Relaxed surfaces of CaNaAs4GeSn3 (Pm)

Miller indices refer to the conventional cell with roughly a = 7.0 Å, b = 4.0 Å, c = 17.8 Å, beta = 97.5°. A slab's termination, or an adsorbate's site, needn't be the most stable one. Unless it was free, the lattice is the bulk crystal's, which may come from another functional.

A (21-1) slab (32 As, 8 Ca, 8 Ge, 8 Na and 24 Sn atoms), relaxed in r2SCAN+rVV10 with the first 32 atoms held:
80
Lattice="10.6049 0 0 -4.546 17.6681 0 0 0 26.2729" pbc="T T F"
Na 0.755 0.204 11.177
Ca -1.52 9.247 11.164
Sn 6.807 12.548 11.433
Sn 9.094 3.545 11.457
As 6.819 7.323 11.705
As 4.532 15.946 11.699
As 6.809 2.169 11.949
As 4.543 11.172 11.949
Sn 4.533 5.955 12.195
Ge 2.273 14.778 12.211
Ca 4.54 0.27 12.486
Na 2.268 9.298 12.476
Sn 2.262 3.609 12.751
Sn 0.002 12.62 12.758
As -0.012 7.38 13.002
As -2.27 16.015 13.029
As 0 2.242 13.27
As -2.28 11.23 13.254
Sn 8.333 6.016 13.522
Ge 6.047 14.843 13.507
Na 8.328 0.334 13.797
Ca 6.053 9.376 13.784
Sn 6.062 3.675 14.078
Sn 3.775 12.677 14.053
As 3.787 7.453 14.325
As 1.5 16.076 14.32
As 3.777 2.299 14.569
As 1.511 11.302 14.569
Sn 1.501 6.085 14.816
Ge -0.759 14.908 14.831
Ca 1.508 0.4 15.106
Na -0.764 9.428 15.097
Sn 8.05 3.469 7.7
Sn 5.747 12.671 7.828
As 5.954 1.912 7.975
As 3.646 11.042 7.973
Na 3.76 0.051 8.531
Ca 1.638 9.086 8.762
Sn 1.438 3.669 8.989
As -0.71 7.346 8.974
Sn -0.903 12.849 8.984
As 7.577 11.211 9.241
As -2.889 15.754 9.18
As 9.838 2.142 9.268
Na 5.332 9.25 9.676
Ca 7.57 0.302 9.828
Sn 7.938 5.799 9.799
Ge 5.743 14.596 9.999
Sn 5.295 3.384 10.067
Sn 2.989 12.375 10.126
As 3.182 7.283 10.336
As 0.871 15.924 10.471
As 2.961 2.121 10.61
As 0.623 11.169 10.562
Sn 0.866 6.111 10.731
Ge -1.362 14.937 10.928
Sn -0.871 3.514 15.545
Sn -3.179 12.441 15.585
As 5.427 16.113 15.576
As 7.633 7.491 15.667
As 7.418 2.342 15.937
As 5.105 11.269 15.905
Ge 3.125 15.082 15.913
Sn 5.301 6.236 16.196
Sn 0.299 12.815 16.386
Na 5.282 0.411 16.535
Sn 2.645 3.815 16.47
Ca 3.008 9.298 16.477
As -1.491 16.095 16.868
As 0.745 7.454 17.017
Ge -3.621 14.741 17.091
As 0.693 2.259 17.305
Sn -1.463 5.94 17.292
As -1.567 11.297 17.3
Ca 8.963 0.521 17.455
Na 6.768 9.558 17.796
As 2.446 16.071 18
As 4.627 7.639 18.315
Ge 0.298 14.838 18.297
Sn 2.52 6.101 18.575

A (210) slab (32 As, 8 Ca, 8 Ge, 8 Na and 24 Sn atoms), relaxed in r2SCAN+rVV10 with the first 32 atoms held:
80
Lattice="10.6049 0 0 -1.5139 17.7329 0 0 0 25.2605" pbc="T T F"
Na 8.332 8.941 10.69
Na 2.273 17.613 10.671
As 6.053 6.966 10.926
As -0.009 15.631 10.904
Sn 3.793 5.54 11.239
Ge 8.337 14.399 11.237
Sn 1.521 3.142 11.443
Sn 6.067 12.184 11.46
As 9.841 1.709 11.726
As 3.784 10.736 11.744
Ca 1.512 8.825 11.995
Ca 6.059 17.485 11.976
As 9.851 6.843 12.246
As 3.795 15.502 12.229
Sn 7.565 5.417 12.529
Ge 1.506 14.272 12.529
Sn 5.294 3.015 12.732
Sn -0.765 12.05 12.749
As 3.032 1.586 13.043
As 7.575 10.613 13.056
Na 5.3 8.682 13.301
Na -0.759 17.354 13.282
As 3.02 6.707 13.537
As 7.564 15.372 13.515
Sn 0.76 5.281 13.85
Ge 5.305 14.141 13.848
Sn 9.094 2.883 14.053
Sn 3.035 11.925 14.071
As 6.809 1.451 14.336
As 0.752 10.478 14.355
Ca 9.085 8.566 14.606
Ca 3.027 17.226 14.587
As 9.05 1.946 7.655
Sn 0.514 3.603 7.732
As 3.006 10.997 7.675
Na 0.802 9.073 7.926
Sn 5.034 12.693 7.858
Na 6.846 0.02 7.988
As 9.048 7.332 8.262
As 3.072 15.888 8.511
Sn 7.187 5.644 8.865
As 2.258 2.009 9.069
Sn 4.462 3.552 9.093
As 6.817 11.054 9.088
Sn 9.017 12.616 9.143
Ge 1.241 14.447 9.091
Ca 10.579 0.084 9.317
Ca 4.554 9.131 9.316
As 2.386 7.141 9.617
As 6.888 15.769 9.69
Sn 0.051 5.895 9.773
Sn 8.363 3.079 9.911
Sn 2.262 12.041 9.95
Ge 4.65 14.664 9.967
As 6.032 1.822 10.392
As -0.055 10.81 10.395
As 0.808 15.243 14.773
As 6.861 6.546 14.892
Ge 9.086 14.146 15.154
Sn 4.489 5.306 15.335
Sn 2.24 2.541 15.468
Sn 6.757 11.537 15.462
As -0.107 1.359 15.69
As 4.414 10.369 15.692
Ge 2.436 13.778 16.036
As 4.575 15.118 16.034
Na 6.722 17.234 16.098
Sn 8.446 4.848 16.243
As 0.009 6.401 16.217
Na 2.224 8.437 16.161
Sn 5.685 2.714 16.49
Sn -0.397 11.801 16.474
Ca -0.153 17.054 16.946
As 3.751 0.991 17.031
Ca 5.899 8.396 17.032
As 8.295 10.049 17.043
Ge 6.331 13.67 17.21
As 8.328 15.101 17.268
Sn 1.769 4.797 17.541
As 3.861 6.418 17.615

A (10-8) slab (40 As, 10 Ca, 10 Ge, 10 Na and 30 Sn atoms), relaxed in r2SCAN+rVV10 with the first 65 atoms held:
100
Lattice="4.0097 0 0 0 56.0505 0 0 0 30.6152" pbc="T T F"
As 0 54.4 11.742
Na 2.005 31.321 11.931
Sn 0 49.568 11.879
Ca 0 3.357 12.115
Ge 0 13.137 12.181
As 2.005 36.312 12.313
As 0 8.374 12.506
As 0 23.035 12.68
Sn 0 18.194 12.804
As 2.005 51.124 12.836
Ca 0 28.025 13.01
Sn 2.005 46.295 12.964
Na 2.005 0.062 13.209
Ge 2.005 9.827 13.28
Sn 0 37.867 13.263
As 0 33.039 13.407
As 2.005 5.055 13.604
As 2.005 19.751 13.776
Sn 2.005 14.923 13.896
As 0 47.814 13.926
Na 2.005 24.734 14.116
Sn 0 42.982 14.064
Ca 0 52.821 14.3
Ge 0 6.551 14.366
Sn 2.005 34.555 14.367
As 2.005 29.726 14.498
As 0 1.787 14.691
As 0 16.448 14.865
Sn 0 11.608 14.989
As 2.005 44.537 15.021
Sn 2.005 39.709 15.149
Ca 0 21.439 15.195
Sn 0 31.281 15.448
Na 2.005 49.527 15.394
Ge 2.005 3.24 15.465
As 0 26.453 15.592
As 2.005 54.519 15.789
As 2.005 13.165 15.961
Sn 2.005 8.337 16.081
As 0 41.228 16.111
Sn 0 36.395 16.249
Na 2.005 18.148 16.3
Ca 0 46.234 16.485
Sn 2.005 27.969 16.551
Ge 0 56.015 16.551
As 2.005 23.139 16.682
As 0 51.251 16.875
As 0 9.862 17.049
Sn 0 5.022 17.174
As 2.005 37.951 17.205
Sn 2.005 33.122 17.334
Ca 0 14.852 17.379
Sn 0 24.694 17.632
Na 2.005 42.94 17.579
Ge 2.005 52.704 17.65
As 0 19.866 17.776
As 2.005 47.933 17.974
As 2.005 6.578 18.146
Sn 2.005 1.75 18.265
As 0 34.641 18.296
Na 2.005 11.561 18.485
Sn 2.005 21.382 18.736
Ca 0 39.648 18.669
Ge 0 49.429 18.735
As 2.005 16.553 18.867
Sn 0 7.014 7.746
As 2.005 8.568 8.513
Sn 2.005 3.429 8.638
Sn 0 31.638 8.613
Sn 2.005 28.101 9.541
As 2.005 33.15 9.484
As 0 4.984 9.593
Sn 0 0.161 9.701
Ca 0 9.997 10.015
As 0 29.637 10.497
Sn 0 24.817 10.614
As 2.005 1.701 10.754
Sn 2.005 52.879 10.768
Na 2.005 6.73 10.906
Ca 0 34.582 10.891
As 2.005 11.693 11.466
As 2.005 26.363 11.638
Sn 2.005 21.509 11.713
As 0 44.71 19.046
As 0 3.185 19.261
Ca 0 8.233 19.626
Ge 2.005 46.149 19.824
As 0 13.231 19.884
Sn 0 18.103 19.861
Na 2.005 36.318 19.896
As 2.005 41.499 20.069
Na 2.005 4.704 20.819
Sn 2.005 14.755 20.896
Ge 0 42.943 20.923
As 2.005 9.97 21.013
As 0 38.179 21.25
Ge 2.005 39.579 21.663
Sn 0 11.547 22.015
As 0 6.443 22.079
Sn 2.005 7.945 22.765

A (10-7) slab (40 As, 10 Ca, 10 Ge, 10 Na and 30 Sn atoms), relaxed in r2SCAN+rVV10 with the first 60 atoms held:
100
Lattice="4.0097 0 0 0 49.5124 0 0 0 30.7039" pbc="T T F"
Sn 0 8.59 12.046
Ge 0 33.349 12.057
As 0 43.259 12.118
Ca 0 48.259 12.228
As 0 18.556 12.27
As 0 3.773 12.403
Ca 0 23.575 12.423
Sn 0 38.428 12.456
Sn 0 13.735 12.621
As 0 28.604 12.592
Sn 2.005 5.33 13.295
Ge 2.005 30.09 13.301
As 2.005 40.027 13.359
As 2.005 15.331 13.508
Na 2.005 45.02 13.478
As 2.005 0.511 13.639
Na 2.005 20.332 13.661
Sn 2.005 35.208 13.691
Sn 2.005 10.513 13.849
As 2.005 25.337 13.835
Sn 0 2.106 14.52
Ge 0 26.865 14.53
As 0 36.775 14.592
As 0 12.073 14.743
Ca 0 41.775 14.701
Ca 0 17.091 14.896
Sn 0 31.945 14.93
As 0 46.802 14.877
Sn 0 7.251 15.094
As 0 22.121 15.065
Ge 2.005 23.606 15.774
As 2.005 33.543 15.832
Sn 2.005 48.359 15.768
As 2.005 8.848 15.981
Na 2.005 38.536 15.951
Na 2.005 13.848 16.134
As 2.005 43.54 16.112
Sn 2.005 28.725 16.165
Sn 2.005 4.029 16.323
As 2.005 18.853 16.308
Ge 0 20.382 17.003
Sn 0 45.135 16.993
As 0 30.292 17.065
As 0 5.589 17.217
Ca 0 35.291 17.174
As 0 40.318 17.35
Ca 0 10.608 17.369
Sn 0 25.461 17.403
As 0 15.637 17.538
Sn 0 0.768 17.567
Ge 2.005 17.123 18.248
Sn 2.005 41.875 18.241
As 2.005 27.06 18.305
Na 2.005 32.053 18.424
As 2.005 2.364 18.455
Na 2.005 7.365 18.607
Sn 2.005 22.241 18.638
As 2.005 37.056 18.585
As 2.005 12.37 18.782
Sn 2.005 47.058 18.796
Sn 0 2.192 7.7
Sn 0 27.035 7.896
As 2.005 3.777 8.422
As 2.005 28.621 8.596
Sn 2.005 48.176 8.763
Sn 2.005 23.494 8.946
As 0 0.258 9.655
Ca 0 5.258 9.834
As 0 25.089 9.833
Ca 0 30.116 10.029
Sn 0 44.957 9.976
Sn 0 20.277 10.149
Na 2.005 2.054 10.889
As 2.005 46.545 10.956
As 2.005 7.068 11.127
As 2.005 21.86 11.136
Na 2.005 26.89 11.066
Sn 2.005 41.693 11.209
Sn 2.005 16.996 11.353
As 2.005 31.875 11.406
Ge 0 13.888 19.48
Sn 0 38.645 19.512
As 0 23.719 19.569
Ca 0 28.778 19.711
As 0 33.786 19.749
As 0 48.553 19.727
Ca 0 4.172 19.818
As 0 9.185 19.951
Ge 2.005 10.658 20.72
Sn 2.005 35.352 20.7
As 2.005 30.575 21.017
Na 2.005 25.311 21.054
Na 2.005 0.802 21.189
As 2.005 6.048 21.158
Ge 0 7.544 21.926
Sn 0 32.195 21.95
As 0 27.099 22.242
As 0 2.767 22.437
Ge 2.005 4.175 22.796
Sn 2.005 28.63 22.858

A (11-1) slab (24 As, 6 Ca, 6 Ge, 6 Na and 18 Sn atoms), relaxed in r2SCAN+rVV10 with the first 24 atoms held:
60
Lattice="8.0144 0 0 -4.0094 17.7975 0 0 0 25.3747" pbc="T T F"
Na 2.002 0.461 10.981
Ca 6.008 0.462 10.98
Ca -0.005 9.566 10.952
Na 4.004 9.553 10.955
Sn 0.007 3.906 11.702
Sn 3.996 3.906 11.691
Sn -2.016 12.972 11.669
Sn 2.009 12.98 11.679
As 1.991 7.777 12.35
As 6.014 7.787 12.358
As 0.006 16.479 12.388
As 3.99 16.475 12.375
As 2.007 2.678 13.028
As 6.001 2.67 13.022
As -0.008 11.729 13.002
As 4.006 11.736 13.005
Sn 0.003 6.553 13.688
Sn 3.992 6.556 13.676
Ge -2.019 15.444 13.678
Ge 2.004 15.445 13.688
Na -0.004 0.912 14.423
Ca 4.002 0.913 14.422
Ca -2.011 10.018 14.395
Na 1.998 10.004 14.397
Na 0.078 17.548 7.81
Ca 2.061 9.099 7.858
Sn -0.501 12.757 8.046
Sn 1.976 3.707 8.481
Sn 6.037 3.691 8.471
Sn 3.893 12.894 8.475
As 4.036 7.425 8.774
As -0.004 7.476 8.768
As -1.455 15.317 8.971
As 2.344 16.085 8.966
As 1.681 11.58 9.354
As 4.007 2.219 9.494
As -2.183 11.301 9.544
As 0 2.226 9.562
Sn 2.014 6.319 10.06
Sn 6.024 6.32 10.065
Ge 4.268 15.049 10.316
Ge 0.583 15.214 10.376
Sn 1.979 4.122 15.33
Sn 5.985 4.125 15.324
Sn -0.056 13.159 15.331
Sn 4.019 13.164 15.323
As 2.018 16.84 15.718
As 4.002 8.212 15.816
As -1.98 16.835 15.767
As -0.025 8.18 15.868
As -0.047 3.021 16.623
As 4.001 2.958 16.618
As -2.036 12.009 16.596
As 1.997 12.171 16.608
Ge 0.061 15.568 16.723
Ge 3.99 15.574 16.751
Sn 2.025 6.733 16.891
Sn 5.963 6.729 16.901
Ca 1.927 1.351 17.53
Na 0.055 10.449 17.771

A (100) slab (32 As, 8 Ca, 8 Ge, 8 Na and 24 Sn atoms), relaxed in r2SCAN+rVV10 with the first 28 atoms held:
80
Lattice="8.0193 0 0 0 17.7974 0 0 0 28.8046" pbc="T T F"
As 2.005 16.029 12.339
As 6.015 16.029 12.339
As 0 6.965 12.372
As 4.01 6.965 12.372
As 0 2.223 12.976
As 4.01 2.223 12.976
As 2.005 10.915 13.025
As 6.015 10.915 13.025
Sn 2.005 5.726 13.687
Sn 6.015 5.726 13.687
Sn 0 14.796 13.686
Sn 4.01 14.796 13.686
Na 2.005 0.442 14.39
Na 6.015 0.442 14.39
Ca 0 9.133 14.414
Ca 4.01 9.133 14.414
Ge 0 3.705 15.117
Ge 4.01 3.705 15.117
Sn 2.005 12.6 15.138
Sn 6.015 12.6 15.138
As 2.005 7.422 15.804
As 6.015 7.422 15.804
As 0 16.475 15.795
As 4.01 16.475 15.795
As 2.005 2.675 16.443
As 6.015 2.675 16.443
As 0 11.372 16.446
As 4.01 11.372 16.446
Na 6.025 17.623 7.576
Ca 3.996 8.288 7.84
Sn 6.05 12.147 8.385
Sn 1.966 12.151 8.368
Ge 0.016 3.175 8.673
Ge 4 3.183 8.691
As 1.978 6.657 8.732
As 6.04 6.691 8.73
As 8.016 15.85 8.696
As 4.012 15.881 8.697
As 4.003 10.694 9.425
As 0.004 10.67 9.456
As 6.023 1.968 9.748
As 2.003 1.989 9.783
Sn 2.013 14.729 9.935
Sn 4.021 5.591 10.022
Sn 8.008 5.585 10.034
Sn 6.004 14.719 9.958
Na 1.933 8.782 10.83
Na 6.082 8.798 10.832
Ca 0.016 0.011 10.9
Ca 4 0.025 10.91
Sn 4.014 12.184 11.679
Sn 8.018 12.179 11.661
Ge 2.006 3.289 11.89
Ge 6.013 3.308 11.858
Sn 0.004 6.155 17.124
Sn 4.008 6.151 17.129
Sn 2.002 15.228 17.105
Sn 6.017 15.232 17.123
Ca 4.022 0.813 17.879
Ca 8.008 0.798 17.871
Na 2.09 9.536 18.018
Na 5.925 9.537 18.021
Ge 1.982 3.907 18.589
Ge 6.019 3.921 18.601
Sn 0.001 12.809 18.745
Sn 4.012 12.807 18.737
As 2.01 16.885 19.325
As 6.01 16.884 19.302
As 4.005 7.634 19.369
As 8.015 7.633 19.411
As 8.013 3.022 19.834
As 4.002 3.059 19.833
As 2.024 11.769 20.086
As 5.997 11.773 20.092
Sn 2.04 6.125 20.421
Sn 5.972 6.132 20.431
Sn 4.028 15.387 20.375
Sn 8.001 15.382 20.357
Ca 0.002 10.086 20.923
Na 2.011 1.452 21.174
